Relaxed structures from a DFT study of these cases:
- Co (P63/mmc)
- pseudomorphic Co on bare TiN(111), ending in Ti

They can include metastable forms and reference structures, such as a clean host or a free molecule. Learned potentials proposed many of the starting structures, and made any amorphous part.

Whole layers (CoN3OTi4, net moment 1.8 μB), relaxed in r2SCAN+rVV10 with the first 4 atoms held:
9
Lattice="2.5869 -1.4935 0 0 2.9871 0 0 0 30.2" pbc="T T F"
O 0 0 2
Ti 1.725 0 2.95
N 0.862 1.494 4.169
Ti 0 0 5.389
N 1.724 0 6.621
Ti 0.862 1.494 7.865
N 0.002 0 9.044
Ti 1.726 0 10.264
Co 2.572 1.494 12.137

Whole layers (CoN3OTi4, net moment 1.8 μB), relaxed in r2SCAN+rVV10 with the first 4 atoms held:
9
Lattice="2.5869 -1.4935 0 0 2.9871 0 0 0 30.2" pbc="T T F"
O 0 0 2
Ti 1.725 0 2.95
N 0.862 1.494 4.169
Ti 0 0 5.389
N 1.725 0 6.623
Ti 0.862 1.494 7.855
N 0 0 9.082
Ti 1.725 0 10.203
Co 1.725 0 12.584

Whole layers (CoN3OTi4, net moment 1.7 μB), relaxed in r2SCAN+rVV10 with the first 4 atoms held:
9
Lattice="2.5869 -1.4935 0 0 2.9871 0 0 0 30.2" pbc="T T F"
O 0 0 2
Ti 1.725 0 2.95
N 0.862 1.494 4.169
Ti 0 0 5.389
N 1.725 0 6.619
Ti 0.862 1.494 7.834
N 0 0 9.05
Ti 1.725 0 10.267
Co 0.862 1.494 12.086

Whole layers (CoN3OTi4, net moment 1 μB), relaxed in PBEsol with the first 4 atoms held:
9
Lattice="2.5869 -1.4935 0 0 2.9871 0 0 0 30.2" pbc="T T F"
O 0 0 2
Ti 1.725 0 2.95
N 0.862 1.494 4.169
Ti 0 0 5.389
N 1.724 0 6.599
Ti 0.862 1.494 7.803
N 0 0 9.026
Ti 1.724 0 10.223
Co 0.862 1.493 11.952

Whole layers (CoN3OTi4, net moment 1 μB), relaxed in rev-vdW-DF2 with the first 4 atoms held:
9
Lattice="2.5869 -1.4935 0 0 2.9871 0 0 0 30.2" pbc="T T F"
O 0 0 2
Ti 1.725 0 2.95
N 0.862 1.494 4.169
Ti 0 0 5.389
N 1.725 0 6.618
Ti 0.862 1.494 7.837
N 0 0 9.069
Ti 1.724 0 10.281
Co 0.863 1.494 12.032

Whole layers (CoN3OTi4, net moment 1.3 μB), relaxed in RPBE with the first 4 atoms held:
9
Lattice="2.5869 -1.4935 0 0 2.9871 0 0 0 30.2" pbc="T T F"
O 0 0 2
Ti 1.725 0 2.95
N 0.862 1.494 4.169
Ti 0 0 5.389
N 1.724 0 6.65
Ti 0.862 1.494 7.892
N 0 0 9.136
Ti 1.724 0 10.365
Co 0.862 1.493 12.194

Whole layers (Co2N3OTi4, net moment 4 μB), relaxed in r2SCAN+rVV10 with the first 4 atoms held:
10
Lattice="2.5869 -1.4935 0 0 2.9871 0 0 0 30.2" pbc="T T F"
O 0 0 2
Ti 1.725 0 2.95
N 0.862 1.494 4.169
Ti 0 0 5.389
N 1.724 0 6.623
Ti 0.863 1.494 7.864
N 2.586 -1.494 9.05
Ti 1.715 0 10.244
Co 2.358 1.493 12.255
Co 1.483 0 13.811

Whole layers (Co2N3OTi4, net moment 4 μB), relaxed in r2SCAN+rVV10 with the first 4 atoms held:
10
Lattice="2.5869 -1.4935 0 0 2.9871 0 0 0 30.2" pbc="T T F"
O 0 0 2
Ti 1.725 0 2.95
N 0.862 1.494 4.169
Ti 0 0 5.389
N 1.725 0 6.623
Ti 0.862 1.494 7.87
N 0 0 9.053
Ti 1.725 0 10.238
Co 0.001 2.982 12.276
Co 0.864 1.489 13.881

Whole layers (Co2N3OTi4, net moment 4 μB), relaxed in r2SCAN+rVV10 with the first 4 atoms held:
10
Lattice="2.5869 -1.4935 0 0 2.9871 0 0 0 30.2" pbc="T T F"
O 0 0 2
Ti 1.725 0 2.95
N 0.862 1.494 4.169
Ti 0 0 5.389
N 1.724 0 6.617
Ti 0.862 1.494 7.837
N 0 0 9.065
Ti 1.722 -0.005 10.236
Co 0.875 1.516 12.219
Co 1.736 0.021 13.781

Whole layers (Co2N3OTi4, net moment 4.1 μB), relaxed in r2SCAN+rVV10 with the first 4 atoms held:
10
Lattice="2.5869 -1.4935 0 0 2.9871 0 0 0 30.2" pbc="T T F"
O 0 0 2
Ti 1.725 0 2.95
N 0.862 1.494 4.169
Ti 0 0 5.389
N 1.725 0 6.618
Ti 0.862 1.494 7.841
N 0 0 9.07
Ti 1.725 0 10.23
Co 0.861 1.493 12.245
Co 2.586 1.493 13.839

Whole layers (Co2N3OTi4, net moment 3.6 μB), relaxed in PBEsol with the first 4 atoms held:
10
Lattice="2.5869 -1.4935 0 0 2.9871 0 0 0 30.2" pbc="T T F"
O 0 0 2
Ti 1.725 0 2.95
N 0.862 1.494 4.169
Ti 0 0 5.389
N 1.725 0 6.604
Ti 0.862 1.494 7.816
N 0 0 9.039
Ti 1.724 0 10.181
Co 0.862 1.494 12.155
Co 1.724 0 13.656

Whole layers (Co2N3OTi4, net moment 3.6 μB), relaxed in rev-vdW-DF2 with the first 4 atoms held:
10
Lattice="2.5869 -1.4935 0 0 2.9871 0 0 0 30.2" pbc="T T F"
O 0 0 2
Ti 1.725 0 2.95
N 0.862 1.494 4.169
Ti 0 0 5.389
N 1.725 0 6.622
Ti 0.863 1.493 7.846
N 0.001 2.986 9.079
Ti 1.725 -0.001 10.242
Co 0.864 1.491 12.22
Co 1.726 -0.002 13.767

Whole layers (Co2N3OTi4, net moment 3.7 μB), relaxed in RPBE with the first 4 atoms held:
10
Lattice="2.5869 -1.4935 0 0 2.9871 0 0 0 30.2" pbc="T T F"
O 0 0 2
Ti 1.725 0 2.95
N 0.862 1.494 4.169
Ti 0 0 5.389
N 1.725 0 6.653
Ti 0.863 1.493 7.898
N 0 0 9.149
Ti 1.724 0 10.327
Co 0.863 1.493 12.389
Co 1.725 0 14.006

Whole layers (Co3N3OTi4, net moment 5.8 μB), relaxed in r2SCAN+rVV10 with the first 4 atoms held:
11
Lattice="2.5869 -1.4935 0 0 2.9871 0 0 0 30.2" pbc="T T F"
O 0 0 2
Ti 1.725 0 2.95
N 0.862 1.494 4.169
Ti 0 0 5.389
N 1.724 0 6.617
Ti 0.861 1.493 7.835
N 2.586 1.493 9.062
Ti 1.724 -0.002 10.241
Co 0.865 1.5 12.202
Co 1.75 0.044 13.851
Co 0.895 1.551 15.414

Whole layers (Co3N3OTi4, net moment 5.8 μB), relaxed in r2SCAN+rVV10 with the first 4 atoms held:
11
Lattice="2.5869 -1.4935 0 0 2.9871 0 0 0 30.2" pbc="T T F"
O 0 0 2
Ti 1.725 0 2.95
N 0.862 1.494 4.169
Ti 0 0 5.389
N 1.725 0 6.617
Ti 0.862 1.493 7.834
N 0 0 9.06
Ti 1.725 0 10.247
Co 0.864 1.491 12.184
Co 1.726 -0.003 13.882
Co 0.001 2.985 15.461

Whole layers (Co3N3OTi4, net moment 6.1 μB), relaxed in r2SCAN+rVV10 with the first 4 atoms held:
11
Lattice="2.5869 -1.4935 0 0 2.9871 0 0 0 30.2" pbc="T T F"
O 0 0 2
Ti 1.725 0 2.95
N 0.862 1.494 4.169
Ti 0 0 5.389
N 1.724 0 6.619
Ti 0.862 1.494 7.845
N 2.586 1.494 9.068
Ti 1.723 0 10.232
Co 0.85 1.494 12.249
Co 2.57 1.494 13.918
Co 0.852 1.494 15.488

Whole layers (Co3N3OTi4, net moment 6.1 μB), relaxed in r2SCAN+rVV10 with the first 4 atoms held:
11
Lattice="2.5869 -1.4935 0 0 2.9871 0 0 0 30.2" pbc="T T F"
O 0 0 2
Ti 1.725 0 2.95
N 0.862 1.494 4.169
Ti 0 0 5.389
N 1.725 0 6.619
Ti 0.862 1.494 7.844
N 0 0 9.068
Ti 1.725 0 10.23
Co 0.862 1.493 12.253
Co 0 2.987 13.947
Co 1.724 -0.001 15.528

Whole layers (Co3N3OTi4, net moment 6.2 μB), relaxed in r2SCAN+rVV10 with the first 4 atoms held:
11
Lattice="2.5869 -1.4935 0 0 2.9871 0 0 0 30.2" pbc="T T F"
O 0 0 2
Ti 1.725 0 2.95
N 0.862 1.494 4.169
Ti 0 0 5.389
N 1.725 0 6.623
Ti 0.863 1.494 7.869
N 0 0 9.058
Ti 1.724 -0.001 10.232
Co 2.565 1.458 12.309
Co 0.842 1.461 13.984
Co 2.566 1.461 15.554

Whole layers (Co3N3OTi4, net moment 6.2 μB), relaxed in r2SCAN+rVV10 with the first 4 atoms held:
11
Lattice="2.5869 -1.4935 0 0 2.9871 0 0 0 30.2" pbc="T T F"
O 0 0 2
Ti 1.725 0 2.95
N 0.862 1.494 4.169
Ti 0 0 5.389
N 1.725 0 6.623
Ti 0.862 1.494 7.868
N 0 0 9.059
Ti 1.725 -0.001 10.229
Co 0.009 2.971 12.313
Co 0.866 1.487 14.007
Co 1.73 -0.011 15.592

Whole layers (Co3N3OTi4, net moment 5.4 μB), relaxed in PBEsol with the first 4 atoms held:
11
Lattice="2.5869 -1.4935 0 0 2.9871 0 0 0 30.2" pbc="T T F"
O 0 0 2
Ti 1.725 0 2.95
N 0.862 1.494 4.169
Ti 0 0 5.389
N 1.725 0 6.605
Ti 0.862 1.494 7.82
N 0 0 9.041
Ti 1.725 0 10.186
Co 0.862 1.493 12.14
Co 0 0 13.802
Co 0.862 1.494 15.292

Whole layers (Co3N3OTi4, net moment 5.4 μB), relaxed in rev-vdW-DF2 with the first 4 atoms held:
11
Lattice="2.5869 -1.4935 0 0 2.9871 0 0 0 30.2" pbc="T T F"
O 0 0 2
Ti 1.725 0 2.95
N 0.862 1.494 4.169
Ti 0 0 5.389
N 1.725 0 6.623
Ti 0.862 1.494 7.85
N 0 0 9.081
Ti 1.725 0 10.246
Co 0.862 1.494 12.209
Co 0.001 0 13.914
Co 0.863 1.494 15.446

Whole layers (Co3N3OTi4, net moment 5.6 μB), relaxed in RPBE with the first 4 atoms held:
11
Lattice="2.5869 -1.4935 0 0 2.9871 0 0 0 30.2" pbc="T T F"
O 0 0 2
Ti 1.725 0 2.95
N 0.862 1.494 4.169
Ti 0 0 5.389
N 1.725 0 6.654
Ti 0.862 1.494 7.903
N 0 0 9.149
Ti 1.725 0 10.329
Co 0.862 1.494 12.377
Co 0 0 14.157
Co 0.862 1.494 15.772
